Relaxed point defects in Sc4Hf3O12 (P-1)

Each is one defect in a periodic cell, named by the atoms that it adds and removes. Nearby atoms may have rearranged, and its site needn't be the most stable one. Unless it was free, the lattice is the bulk crystal's, which may come from another functional.

One interstitial Cu atom (CuHf18O72Sc24, charge +3, atomic moments summing to 1.9 μB), loosely relaxed in r2SCAN:
115
Lattice="-7.1809 6.0778 -0.0157 2.0262 2.377 -11.8077 -4.106 -12.1214 -0.0318" pbc="T T T"
O -2.831 -8.672 -11.575
O -7.906 -1.13 -11.487
O -3.852 -2.731 -11.382
O -1.643 -1.271 -11.402
O -4.882 3.366 -11.419
O -2.666 4.765 -11.396
Sc 0.396 -1.9 -11.172
Sc -5.721 -1.82 -11.242
Sc -0.758 3.943 -11.168
O -5.91 -4.501 -10.8
O -6.872 1.68 -10.753
O -0.717 1.704 -10.776
Hf -4.817 1.335 -10.695
Hf 1.311 1.279 -10.71
Hf -3.892 -4.654 -10.552
O -3.196 -6.55 -9.996
O -4.467 -0.536 -9.964
O -5.506 5.549 -9.967
Sc -2.684 -1.694 -9.679
Sc -3.777 4.34 -9.705
O -8.575 -3.847 -9.56
Sc -8.614 -1.762 -9.58
O -3.408 2.258 -9.503
O -2.445 -3.793 -9.364
O -6.462 -2.241 -9.301
O -0.232 -2.233 -9.189
O -1.175 3.813 -9.162
Hf -6.693 -4.288 -8.907
Hf -7.66 1.865 -8.864
Hf -1.519 1.82 -8.843
O -7.038 -6.261 -8.541
O -4.687 -4.778 -8.515
O -1.855 -0.189 -8.475
O -5.686 1.369 -8.461
O -7.891 -0.181 -8.448
O 0.45 1.328 -8.423
Sc -4.374 -6.871 -8.063
Sc -5.508 -0.735 -8.086
Sc -6.509 5.32 -8.053
O -2.592 -8.002 -7.817
O -3.733 -1.922 -7.81
O -4.744 4.151 -7.802
Sc -3.372 -3.806 -7.072
O -7.441 -4.103 -7
Sc -9.584 -3.828 -7.016
O -2.326 1.993 -6.977
Sc -4.455 2.262 -7.024
O -1.244 -4.109 -6.942
Hf -7.645 -6.644 -6.613
Hf -8.617 -0.599 -6.566
Hf -2.529 -0.623 -6.58
O -5.586 -7.346 -6.45
O -3.31 -5.875 -6.397
O -6.611 -1.34 -6.404
O -0.473 -1.287 -6.368
O -4.376 0.203 -6.381
O -5.392 6.273 -6.326
O -3.897 -9.938 -5.486
O -4.889 -3.888 -5.538
O -2.63 -2.4 -5.481
O -5.91 2.184 -5.478
O -3.672 3.723 -5.46
O -8.802 -2.393 -5.447
Hf -6.742 -3.093 -5.283
Hf -0.575 -3.063 -5.269
Hf -1.667 2.981 -5.297
Sc -4.803 -5.909 -4.885
O -6.946 -5.636 -4.895
O -7.96 0.388 -4.887
O -1.857 0.423 -4.906
Sc -5.832 0.123 -4.835
Sc 0.271 0.116 -4.779
O -4.616 -7.814 -4.065
O -5.536 -1.766 -4.062
O -6.552 4.311 -4.052
Sc -2.833 -8.944 -3.819
Sc -3.771 -2.937 -3.812
Sc -4.777 3.122 -3.777
O -9.703 -4.958 -3.38
O -3.553 -5.023 -3.427
O -7.349 -3.476 -3.355
O -1.25 -3.503 -3.375
O -4.599 1.018 -3.4
O -2.392 2.567 -3.414
Hf -1.585 -5.512 -3.007
Hf -7.695 -5.448 -2.989
Hf -2.624 0.52 -2.999
O -2.868 -1.459 -2.66
O -9.109 -1.428 -2.704
O -7.928 -7.495 -2.595
O -0.659 0.103 -2.48
O -6.874 0.128 -2.366
Sc -5.774 -7.974 -2.316
O -5.816 -5.889 -2.33
Sc -6.504 -1.955 -2.161
Sc -7.603 4.082 -2.183
O -4.01 -9.261 -1.883
O -4.775 -3.164 -1.897
O -5.819 2.924 -1.9
Hf -10.497 -5.08 -1.343
Hf -5.467 1.052 -1.172
O -2.386 -5.395 -1.073
O -8.479 -5.237 -1.095
Hf -4.415 -4.971 -1.135
O -3.412 0.704 -1.111
Sc -8.669 -7.914 -0.654
Sc -3.498 -1.792 -0.676
Sc -9.525 -1.557 -0.698
O -7.618 -2.378 -0.47
O -6.431 5.119 -0.478
O -6.48 -8.606 -0.409
O -1.46 -2.42 -0.444
O -5.402 -0.98 -0.448
O -4.375 -7.139 -0.301
Cu -4.615 -9.095 -0.036

One interstitial Cu atom (CuHf18O72Sc24, charge -1), loosely relaxed in r2SCAN:
115
Lattice="-7.1809 6.0778 -0.0157 2.0262 2.377 -11.8077 -4.106 -12.1214 -0.0318" pbc="T T T"
O -7.798 -1.261 -11.453
O -4.889 3.348 -11.461
O -2.822 -8.796 -11.423
O -3.855 -2.731 -11.37
O -1.657 -1.292 -11.362
O -2.678 4.814 -11.403
Sc -5.746 -1.856 -11.182
Sc 0.392 -1.943 -11.158
Sc -0.607 4.193 -11.176
O -5.879 -4.495 -10.783
O -0.738 1.587 -10.778
O -6.94 1.666 -10.8
Hf -3.823 -4.763 -10.691
Hf -4.862 1.311 -10.717
Hf 1.296 1.27 -10.704
O -3.41 -6.611 -9.97
O -4.481 -0.553 -9.968
O -5.477 5.509 -9.959
Sc -1.673 -7.855 -9.765
Sc -2.758 -1.72 -9.664
Sc -3.733 4.327 -9.73
O -3.343 2.271 -9.649
O -8.573 -3.892 -9.518
O -2.451 -3.838 -9.391
O -6.411 -2.27 -9.252
O -0.185 -2.268 -9.176
O -1.167 3.798 -9.19
Hf -6.659 -4.254 -8.919
Hf -7.66 1.794 -8.861
Hf -1.531 1.827 -8.907
O -8.062 -0.236 -8.668
O -5.553 1.445 -8.699
O -6.973 -6.302 -8.57
O -4.695 -4.754 -8.458
O -1.884 -0.18 -8.537
O 0.442 1.281 -8.437
Sc -4.368 -6.853 -8.09
Sc -6.491 5.293 -8.088
Sc -5.618 -0.677 -8.008
O -2.636 -8.101 -7.851
O -3.723 -1.853 -7.752
O -4.707 4.151 -7.785
Sc -9.565 -3.895 -7.063
Sc -3.417 -3.775 -7.13
O -7.426 -4.317 -6.992
O -1.343 -3.617 -6.964
O -2.389 1.926 -6.995
Sc -4.559 2.27 -6.977
Hf -8.546 -0.832 -6.652
Hf -7.583 -6.616 -6.639
Hf -2.554 -0.434 -6.612
O -3.199 -5.902 -6.459
O -6.604 -1.706 -6.519
O -5.576 -7.363 -6.435
Cu -7.13 1.197 -6.437
O -0.499 -1.026 -6.348
O -4.408 0.257 -6.279
O -5.361 6.243 -6.3
O -3.897 -9.908 -5.545
O -4.8 -3.925 -5.532
O -8.758 -2.589 -5.478
O -6.011 2.385 -5.358
O -3.656 3.704 -5.43
Hf -6.728 -3.289 -5.259
O -2.676 -2.097 -5.327
Hf -0.695 -2.705 -5.198
Hf -1.686 2.941 -5.231
Sc -4.698 -5.96 -4.928
O -6.873 -5.599 -4.873
O -1.85 0.612 -4.861
O -8.035 0.1 -4.846
Sc 0.31 0.262 -4.773
Sc -5.84 0.037 -4.706
O -4.554 -7.829 -4.073
O -5.547 -1.849 -4.066
O -6.626 4.47 -3.977
Sc -2.767 -8.956 -3.777
Sc -3.743 -2.934 -3.767
Sc -4.836 3.177 -3.752
O -3.528 -5.05 -3.455
O -9.682 -4.948 -3.402
O -1.285 -3.478 -3.399
O -4.563 1.072 -3.392
O -7.367 -3.504 -3.3
O -2.297 2.62 -3.299
Hf -1.572 -5.516 -2.979
Hf -7.701 -5.497 -2.945
Hf -2.601 0.584 -2.929
O -8.04 -7.477 -2.657
O -9.063 -1.425 -2.641
O -2.863 -1.414 -2.592
O -6.798 0.145 -2.455
O -0.686 0.194 -2.352
O -5.819 -5.915 -2.301
Sc -5.525 -8.003 -2.14
Sc -6.527 -1.968 -2.142
Sc -7.603 4.149 -2.101
O -3.8 -9.202 -1.905
O -4.768 -3.173 -1.896
O -5.867 2.919 -1.912
Hf -10.544 -4.965 -1.172
O -8.499 -5.311 -1.075
O -2.362 -5.288 -1.096
Hf -4.409 -5.003 -1.087
O -3.372 0.82 -1.063
Hf -5.426 1.075 -1.146
Sc -8.639 -7.853 -0.679
Sc -9.665 -1.785 -0.666
Sc -3.515 -1.842 -0.636
O -6.583 -8.476 -0.464
O -7.616 -2.399 -0.463
O -5.393 -0.969 -0.513
O -6.449 5.096 -0.466
O -4.374 -7.037 -0.406
O -1.46 -2.461 -0.432

One interstitial Cu atom (CuHf18O72Sc24, charge -3), loosely relaxed in r2SCAN:
115
Lattice="-7.1809 6.0778 -0.0157 2.0262 2.377 -11.8077 -4.106 -12.1214 -0.0318" pbc="T T T"
O -3.853 -2.71 -11.464
O -1.629 -1.248 -11.453
O -2.833 -8.816 -11.366
O -7.837 -1.262 -11.426
O -4.861 3.359 -11.416
O -2.668 4.812 -11.402
Sc 0.428 -1.881 -11.175
Sc -5.718 -1.847 -11.241
Sc -0.598 4.215 -11.165
O -6.901 1.609 -10.766
O -0.769 1.578 -10.762
Hf -3.849 -4.745 -10.684
O -5.894 -4.434 -10.725
Hf -4.853 1.34 -10.709
Hf 1.292 1.288 -10.646
O -3.507 -6.618 -9.996
O -4.269 -0.47 -10.007
O -5.452 5.512 -9.93
Sc -2.559 -1.737 -9.72
Sc -3.653 4.336 -9.685
O -2.352 -3.789 -9.646
Sc -8.803 -1.746 -9.603
O -3.401 2.237 -9.508
O -8.566 -3.892 -9.44
O -6.341 -2.058 -9.37
O -0.26 -2.22 -9.228
O -1.282 3.81 -9.233
Hf -1.507 1.839 -8.868
Hf -0.53 -4.251 -8.845
Hf -6.637 -4.145 -8.746
O -1.188 -6.119 -8.627
O -6.858 -6.294 -8.514
O -4.61 -4.693 -8.528
O 0.474 1.332 -8.472
O -5.66 1.402 -8.529
O -1.737 -0.17 -8.439
Sc -4.545 -6.785 -8.103
Sc -5.15 -0.659 -8.107
Sc -6.514 5.323 -8.065
O -2.928 -7.974 -7.761
O -3.478 -1.898 -7.842
O -4.673 4.132 -7.804
Cu -6.81 -2.2 -7.374
Sc -9.456 -3.706 -7.16
O -1.379 -4.049 -6.979
O -2.268 2.035 -6.965
Sc -4.426 2.27 -6.977
Sc -3.693 -3.739 -6.932
O -7.537 -4.618 -6.845
Hf -8.73 -0.553 -6.655
O -6.688 -0.367 -6.677
Hf -7.641 -6.671 -6.619
Hf -2.404 -0.637 -6.548
O -0.473 -1.407 -6.377
O -5.474 6.152 -6.359
O -5.635 -7.375 -6.347
O -3.445 -5.816 -6.348
O -4.224 0.24 -6.346
O -3.828 -9.95 -5.48
O -5.96 2.205 -5.489
O -2.706 -2.362 -5.383
O -8.736 -2.32 -5.377
O -3.676 3.63 -5.399
Hf -6.829 -3.427 -5.256
O -4.899 -4.001 -5.239
Hf -0.696 -3.192 -5.231
Hf -1.582 2.957 -5.231
Sc -5.924 0.146 -4.877
O -1.77 0.432 -4.865
O -8.116 0.564 -4.858
Sc -4.801 -6.009 -4.756
O -6.955 -5.687 -4.79
Sc 0.351 0.1 -4.82
O -5.733 -1.795 -4.17
O -4.482 -7.864 -4.025
O -6.654 4.281 -4.029
Sc -2.688 -9.047 -3.771
Sc -4.881 3.139 -3.772
Sc -3.856 -2.932 -3.726
O -9.71 -5.092 -3.423
O -4.565 1.068 -3.417
O -3.565 -5.056 -3.281
O -7.526 -3.545 -3.264
O -1.329 -3.464 -3.275
O -2.217 2.567 -3.316
Hf -2.603 0.569 -2.955
Hf -7.758 -5.571 -2.904
Hf -1.582 -5.506 -2.911
O -8.085 -7.539 -2.634
O -9.013 -1.422 -2.613
O -2.98 -1.406 -2.628
O -5.823 -5.967 -2.368
O -6.823 0.175 -2.415
O -0.72 0.133 -2.283
Sc -6.639 -1.939 -2.208
Sc -5.472 -8.048 -2.12
Sc -7.584 4.118 -2.117
O -3.756 -9.255 -1.902
O -4.889 -3.157 -1.916
O -5.885 2.901 -1.883
Hf -10.588 -4.995 -1.084
Hf -4.401 -5.012 -1.149
O -3.362 0.812 -1.076
Hf -5.416 1.077 -1.147
O -8.54 -5.349 -1.042
O -2.335 -5.303 -1.023
Sc -8.64 -7.831 -0.614
Sc -9.671 -1.814 -0.63
Sc -3.536 -1.797 -0.648
O -6.599 -8.452 -0.474
O -4.374 -7.049 -0.487
O -7.609 -2.39 -0.452
O -5.409 -0.943 -0.487
O -1.461 -2.422 -0.421
O -6.444 5.078 -0.401

One interstitial Cu atom (CuHf18O72Sc24, charge -2, atomic moments summing to 0.7 μB), loosely relaxed in r2SCAN:
115
Lattice="-7.1809 6.0778 -0.0157 2.0262 2.377 -11.8077 -4.106 -12.1214 -0.0318" pbc="T T T"
O -4.878 3.342 -11.485
O -2.806 -8.797 -11.408
O -3.85 -2.73 -11.393
O -1.655 -1.293 -11.385
O -7.794 -1.243 -11.449
O -2.659 4.817 -11.421
Sc 0.402 -1.957 -11.171
Sc -5.737 -1.851 -11.186
Sc -0.589 4.198 -11.168
O -5.868 -4.465 -10.791
O -0.714 1.56 -10.771
O -6.93 1.682 -10.791
Hf -3.803 -4.748 -10.686
Hf 1.304 1.245 -10.686
Hf -4.853 1.308 -10.731
O -3.403 -6.606 -9.966
O -4.478 -0.572 -9.996
O -5.454 5.484 -9.962
Sc -1.658 -7.836 -9.755
Sc -2.731 -1.727 -9.667
O -3.3 2.26 -9.729
Sc -3.694 4.308 -9.74
O -8.573 -3.891 -9.506
O -2.441 -3.829 -9.395
O -6.423 -2.256 -9.254
O -0.247 -2.229 -9.214
O -1.17 3.796 -9.198
Hf -6.66 -4.248 -8.925
Hf -1.531 1.812 -8.892
Hf -7.606 1.844 -8.793
O -5.513 1.416 -8.734
O -6.934 -6.288 -8.587
O -8.066 -0.207 -8.646
O -1.957 -0.163 -8.557
O -4.694 -4.756 -8.478
O 0.447 1.238 -8.436
Sc -4.38 -6.858 -8.092
Sc -6.434 5.196 -8.053
Sc -5.606 -0.669 -8.018
O -2.637 -8.11 -7.858
O -4.599 4.155 -7.826
O -3.75 -1.837 -7.748
Sc -9.574 -3.914 -7.079
Sc -3.463 -3.767 -7.142
O -7.417 -4.316 -6.996
O -2.369 1.918 -6.996
O -1.461 -3.677 -6.93
Sc -4.792 2.299 -6.912
Hf -7.565 -6.625 -6.656
Hf -8.563 -0.832 -6.655
Hf -2.582 -0.382 -6.613
O -3.235 -5.933 -6.458
O -6.616 -1.695 -6.532
O -5.592 -7.384 -6.438
O -0.541 -0.953 -6.367
Cu -7.152 1.218 -6.396
O -5.346 6.225 -6.299
O -4.433 0.28 -6.244
O -3.903 -9.898 -5.558
O -4.803 -3.923 -5.529
O -8.762 -2.595 -5.489
O -3.702 3.692 -5.425
Hf -6.726 -3.272 -5.264
Hf -0.663 -2.675 -5.271
O -2.659 -2.033 -5.31
Hf -1.719 2.915 -5.247
O -6.06 2.234 -5.095
Sc -4.708 -5.968 -4.919
O -6.87 -5.604 -4.875
O -8.055 0.072 -4.855
Sc 0.311 0.275 -4.784
O -1.855 0.653 -4.838
Sc -5.848 0.06 -4.665
O -4.576 -7.84 -4.075
O -5.537 -1.853 -4.071
O -6.62 4.491 -4.006
Sc -2.779 -8.946 -3.786
Sc -3.708 -2.925 -3.784
Sc -4.802 3.147 -3.708
O -3.533 -5.054 -3.458
O -9.676 -4.933 -3.423
O -1.299 -3.473 -3.442
O -7.362 -3.497 -3.307
O -4.547 1.024 -3.302
O -2.354 2.633 -3.293
Hf -7.709 -5.49 -2.956
Hf -1.568 -5.502 -2.999
Hf -2.581 0.578 -2.904
O -9.089 -1.415 -2.65
O -8.05 -7.459 -2.63
O -2.831 -1.419 -2.579
O -6.807 0.14 -2.463
O -5.819 -5.913 -2.316
O -0.666 0.193 -2.347
Sc -6.501 -1.968 -2.154
Sc -5.532 -8.002 -2.143
Sc -7.605 4.138 -2.13
O -3.813 -9.208 -1.908
O -4.75 -3.173 -1.913
O -5.872 2.915 -1.906
Hf -10.543 -4.961 -1.158
Hf -5.404 1.062 -1.155
O -8.499 -5.279 -1.085
O -2.356 -5.293 -1.11
Hf -4.402 -5 -1.105
O -3.338 0.806 -1.03
Sc -8.641 -7.848 -0.666
Sc -9.654 -1.762 -0.662
Sc -3.496 -1.844 -0.631
O -6.574 -8.469 -0.456
O -7.611 -2.392 -0.482
O -5.377 -0.977 -0.545
O -6.44 5.099 -0.458
O -4.369 -7.034 -0.418
O -1.441 -2.475 -0.44

One interstitial Cu atom (CuHf18O72Sc24, atomic moments summing to 0.8 μB), loosely relaxed in r2SCAN:
115
Lattice="-7.1809 6.0778 -0.0157 2.0262 2.377 -11.8077 -4.106 -12.1214 -0.0318" pbc="T T T"
O -2.82 -8.783 -11.397
O -3.874 -2.704 -11.408
O -1.661 -1.263 -11.383
O -7.81 -1.243 -11.428
O -4.876 3.353 -11.425
O -2.672 4.798 -11.405
Sc 0.406 -1.88 -11.19
Sc -5.76 -1.847 -11.195
Sc -0.615 4.186 -11.172
O -5.9 -4.489 -10.783
O -6.914 1.641 -10.82
O -0.753 1.597 -10.763
Hf -3.858 -4.757 -10.738
Hf -4.857 1.324 -10.726
Hf 1.298 1.293 -10.691
O -3.432 -6.59 -9.966
O -5.467 5.528 -9.955
O -4.496 -0.516 -9.938
Sc -1.676 -7.817 -9.721
Sc -2.766 -1.69 -9.703
Sc -3.723 4.338 -9.715
O -8.594 -3.86 -9.474
O -2.489 -3.801 -9.476
O -3.461 2.237 -9.45
O -6.424 -2.248 -9.248
O -0.213 -2.246 -9.215
O -1.222 3.803 -9.196
Hf -0.59 -4.229 -9.006
Hf -6.66 -4.244 -8.911
Hf -1.526 1.819 -8.892
O -6.962 -6.281 -8.557
O -8.109 -0.162 -8.565
O -1.911 -0.181 -8.51
O -5.735 1.399 -8.469
O -4.697 -4.724 -8.438
O 0.426 1.283 -8.426
Sc -4.408 -6.826 -8.088
Sc -6.48 5.292 -8.08
Sc -5.531 -0.775 -8.023
O -2.668 -8.06 -7.821
O -3.716 -1.898 -7.774
O -4.697 4.168 -7.788
Sc -9.568 -3.865 -7.071
Sc -3.407 -3.801 -7.059
O -7.434 -4.283 -6.984
O -1.281 -3.818 -7.003
O -2.291 1.96 -6.959
Sc -4.361 2.3 -7.046
Cu -6.826 1.196 -6.739
Hf -7.59 -6.588 -6.628
Hf -8.589 -0.767 -6.592
Hf -2.533 -0.529 -6.584
O -6.617 -1.641 -6.492
O -5.58 -7.335 -6.413
O -3.245 -5.882 -6.415
O -0.479 -1.16 -6.37
O -4.368 0.246 -6.305
O -5.379 6.248 -6.33
O -3.886 -9.93 -5.516
O -4.832 -3.916 -5.507
O -8.774 -2.544 -5.481
O -3.639 3.704 -5.451
O -2.65 -2.265 -5.405
O -5.943 2.299 -5.396
Hf -6.749 -3.251 -5.256
Hf -0.638 -2.859 -5.226
Hf -1.633 2.995 -5.235
Sc -4.734 -5.94 -4.874
O -6.901 -5.591 -4.871
O -1.836 0.483 -4.857
O -8.049 0.185 -4.847
Sc 0.309 0.204 -4.794
Sc -5.863 0.079 -4.701
O -4.527 -7.819 -4.065
O -5.564 -1.826 -4.066
O -6.613 4.403 -4.015
Sc -2.748 -8.988 -3.772
Sc -3.768 -2.924 -3.772
Sc -4.813 3.163 -3.769
O -9.69 -4.985 -3.417
O -3.537 -5.022 -3.41
O -1.25 -3.488 -3.385
O -4.561 1.071 -3.371
O -7.408 -3.491 -3.309
O -2.278 2.605 -3.33
Hf -1.571 -5.511 -2.965
Hf -7.718 -5.5 -2.948
Hf -2.587 0.576 -2.943
O -8.031 -7.485 -2.662
O -9.056 -1.423 -2.643
O -2.866 -1.424 -2.627
O -6.799 0.146 -2.44
O -5.812 -5.911 -2.343
O -0.682 0.175 -2.339
Sc -5.524 -8.002 -2.152
Sc -6.549 -1.965 -2.152
Sc -7.593 4.142 -2.125
O -3.792 -9.21 -1.904
O -4.791 -3.142 -1.896
O -5.853 2.924 -1.906
Hf -10.558 -4.971 -1.151
Hf -5.415 1.08 -1.152
O -8.511 -5.294 -1.075
O -2.354 -5.28 -1.079
Hf -4.405 -4.985 -1.123
O -3.37 0.774 -1.058
Sc -8.653 -7.864 -0.685
Sc -9.675 -1.798 -0.694
Sc -3.512 -1.806 -0.654
O -6.589 -8.479 -0.476
O -7.613 -2.401 -0.458
O -4.381 -7.027 -0.432
O -1.464 -2.429 -0.437
O -5.411 -0.961 -0.446
O -6.445 5.099 -0.443

One interstitial Cu atom (CuHf18O72Sc24, charge +2, atomic moments summing to 1 μB), loosely relaxed in r2SCAN:
115
Lattice="-7.1809 6.0778 -0.0157 2.0262 2.377 -11.8077 -4.106 -12.1214 -0.0318" pbc="T T T"
O -2.834 -8.841 -11.508
O -7.903 -1.168 -11.466
O -3.881 -2.694 -11.367
O -1.644 -1.275 -11.398
O -4.879 3.363 -11.425
O -2.654 4.749 -11.393
Sc 0.401 -1.894 -11.166
Sc -5.751 -1.803 -11.238
Sc -0.709 3.952 -11.159
O -5.906 -4.502 -10.801
O -6.887 1.68 -10.761
O -0.756 1.659 -10.763
Hf -4.833 1.339 -10.7
Hf 1.3 1.288 -10.726
Hf -3.879 -4.656 -10.605
O -3.242 -6.575 -10.01
O -4.485 -0.522 -9.953
O -5.501 5.527 -9.962
Sc -2.711 -1.699 -9.689
Sc -3.777 4.343 -9.707
Sc -8.649 -1.787 -9.597
O -8.575 -3.878 -9.527
O -3.433 2.255 -9.48
O -2.45 -3.799 -9.381
O -6.471 -2.245 -9.287
O -0.232 -2.24 -9.182
O -1.174 3.797 -9.162
Hf -6.682 -4.287 -8.909
Hf -7.673 1.858 -8.87
Hf -1.529 1.808 -8.846
O -7.019 -6.269 -8.54
O -4.681 -4.772 -8.518
O -7.922 -0.188 -8.454
O -1.874 -0.198 -8.473
O 0.436 1.318 -8.41
O -5.706 1.366 -8.449
Sc -4.378 -6.862 -8.084
Sc -5.518 -0.738 -8.083
Sc -6.501 5.313 -8.06
O -2.608 -8.011 -7.812
O -3.742 -1.926 -7.81
O -4.736 4.151 -7.793
Sc -3.38 -3.81 -7.077
O -7.439 -4.112 -6.998
Sc -9.585 -3.834 -7.021
O -2.324 1.987 -6.966
Sc -4.45 2.259 -7.031
O -1.252 -4.096 -6.949
Hf -7.638 -6.639 -6.614
Hf -8.627 -0.611 -6.568
Hf -2.529 -0.627 -6.576
O -5.584 -7.339 -6.448
O -3.313 -5.873 -6.401
O -6.62 -1.341 -6.406
O -0.471 -1.289 -6.37
O -4.379 0.199 -6.379
O -5.388 6.271 -6.324
O -3.895 -9.94 -5.481
O -4.894 -3.885 -5.54
O -2.632 -2.401 -5.478
O -5.907 2.187 -5.481
O -3.663 3.726 -5.457
O -8.804 -2.399 -5.449
Hf -6.751 -3.097 -5.281
Hf -0.574 -3.061 -5.272
Hf -1.656 2.995 -5.296
Sc -4.803 -5.901 -4.878
O -6.95 -5.624 -4.898
O -7.961 0.396 -4.899
O -1.851 0.407 -4.899
Sc -5.836 0.126 -4.828
Sc 0.277 0.12 -4.774
O -4.6 -7.804 -4.069
O -5.546 -1.766 -4.07
O -6.542 4.314 -4.053
Sc -2.829 -8.953 -3.798
Sc -3.781 -2.928 -3.804
Sc -4.765 3.123 -3.78
O -9.708 -4.964 -3.378
O -3.539 -5.011 -3.439
O -7.369 -3.467 -3.355
O -1.23 -3.494 -3.376
O -4.578 1.02 -3.413
O -2.362 2.573 -3.409
Hf -1.574 -5.5 -3.003
Hf -7.706 -5.448 -2.987
Hf -2.611 0.527 -2.993
O -2.869 -1.452 -2.665
O -9.11 -1.412 -2.703
O -7.917 -7.491 -2.61
O -0.653 0.108 -2.465
O -5.815 -5.859 -2.366
O -6.85 0.131 -2.386
Sc -5.739 -7.95 -2.3
Sc -6.505 -1.956 -2.157
Sc -7.575 4.085 -2.174
O -3.964 -9.238 -1.871
O -4.781 -3.141 -1.902
O -5.799 2.909 -1.91
Hf -10.509 -5.08 -1.291
Hf -5.451 1.048 -1.163
O -2.346 -5.351 -1.085
O -8.482 -5.235 -1.094
Hf -4.403 -4.98 -1.122
O -3.396 0.707 -1.103
Sc -8.637 -7.932 -0.658
Sc -3.503 -1.799 -0.681
Sc -9.574 -1.566 -0.706
O -7.629 -2.362 -0.472
O -6.402 5.08 -0.495
O -6.483 -8.568 -0.43
O -4.372 -6.972 -0.371
O -1.458 -2.417 -0.449
O -5.405 -0.977 -0.44
Cu -4.615 -9.095 -0.037
